Relaxed surfaces of NdNi2Sb2 (P4/nmm)

Miller indices refer to the conventional cell with roughly a = 4.5 Å, c = 9.9 Å. A slab's termination, or an adsorbate's site, needn't be the most stable one. Unless it was free, the lattice is the bulk crystal's, which may come from another functional.

A (100) slab (4 Nd, 8 Ni and 8 Sb atoms), relaxed in RPBE:
20
Lattice="4.5131 0 0 0 10.1613 0 0 0 22.2897" pbc="T T F"
Sb 1.128 4.986 7.404
Sb 3.385 8.871 7.544
Ni 3.385 6.265 7.807
Nd 3.385 2.48 8.114
Ni 1.128 9.993 8.2
Ni 3.385 0.026 9.77
Nd 1.128 7.62 9.828
Ni 1.128 3.874 9.884
Sb 3.385 5.101 10.016
Sb 1.128 1.316 10.255
Sb 3.385 8.846 12.034
Sb 1.128 5.06 12.273
Ni 3.385 6.288 12.406
Nd 3.385 2.541 12.461
Ni 1.128 10.135 12.52
Ni 3.385 0.168 14.09
Nd 1.128 7.681 14.176
Ni 1.128 3.896 14.482
Sb 1.128 1.29 14.746
Sb 3.385 5.175 14.886

A (100) slab with C added as an adsorbate (1 C, 8 Nd, 16 Ni and 16 Sb atoms), relaxed in RPBE with the first 20 atoms held:
41
Lattice="9.0263 0 0 0 10.1613 0 0 0 22.2897" pbc="T T F"
Sb 1.128 4.986 6.154
Sb 5.641 4.986 6.154
Sb 3.385 8.871 6.294
Sb 7.898 8.871 6.294
Ni 3.385 6.265 6.557
Ni 7.898 6.265 6.557
Nd 3.385 2.48 6.864
Nd 7.898 2.48 6.864
Ni 1.128 9.993 6.95
Ni 5.641 9.993 6.95
Ni 3.385 0.026 8.52
Ni 7.898 0.026 8.52
Ni 1.128 3.874 8.634
Ni 5.641 3.874 8.634
Nd 1.128 7.62 8.578
Nd 5.641 7.62 8.578
Sb 3.385 5.101 8.766
Sb 7.898 5.101 8.766
Sb 1.128 1.316 9.005
Sb 5.641 1.316 9.005
Sb 3.437 8.829 10.794
Sb 7.846 8.829 10.794
Sb 5.641 5.02 11.044
Sb 1.128 5.073 10.952
Ni 3.413 6.268 11.144
Ni 7.87 6.268 11.144
Ni 1.128 10.053 11.157
Ni 5.641 0.026 11.289
Nd 3.366 2.554 11.314
Nd 7.917 2.554 11.314
Ni 2.992 0.157 12.918
Ni 8.29 0.157 12.918
Nd 1.128 7.516 12.95
Nd 5.641 7.692 12.951
C 1.128 10.009 13.06
Ni 5.641 3.84 13.262
Ni 1.128 4.167 13.263
Sb 5.641 1.224 13.527
Sb 3.453 5.215 13.664
Sb 7.83 5.215 13.664
Sb 1.128 1.811 14.084

A (100) slab (8 Nd, 16 Ni and 16 Sb atoms), relaxed in RPBE with the first 20 atoms held:
40
Lattice="9.0263 0 0 0 10.1613 0 0 0 22.2897" pbc="T T F"
Sb 1.128 4.986 6.154
Sb 5.641 4.986 6.154
Sb 3.385 8.871 6.294
Sb 7.898 8.871 6.294
Ni 3.385 6.265 6.557
Ni 7.898 6.265 6.557
Nd 3.385 2.48 6.864
Nd 7.898 2.48 6.864
Ni 1.128 9.993 6.95
Ni 5.641 9.993 6.95
Ni 3.385 0.026 8.52
Ni 7.898 0.026 8.52
Ni 1.128 3.874 8.634
Ni 5.641 3.874 8.634
Nd 1.128 7.62 8.578
Nd 5.641 7.62 8.578
Sb 3.385 5.101 8.766
Sb 7.898 5.101 8.766
Sb 1.128 1.316 9.005
Sb 5.641 1.316 9.005
Sb 3.374 8.846 10.782
Sb 7.888 8.846 10.782
Sb 1.123 5.048 11.027
Sb 5.636 5.049 11.025
Ni 3.378 6.283 11.139
Ni 7.893 6.283 11.139
Nd 3.376 2.518 11.209
Nd 7.891 2.517 11.21
Ni 1.115 10.125 11.27
Ni 5.628 10.124 11.269
Ni 3.369 0.155 12.852
Ni 7.881 0.153 12.853
Nd 1.117 7.671 12.921
Nd 5.631 7.67 12.921
Ni 1.116 3.876 13.229
Ni 5.629 3.882 13.229
Sb 1.113 1.265 13.505
Sb 5.626 1.27 13.502
Sb 3.372 5.162 13.624
Sb 7.887 5.161 13.623
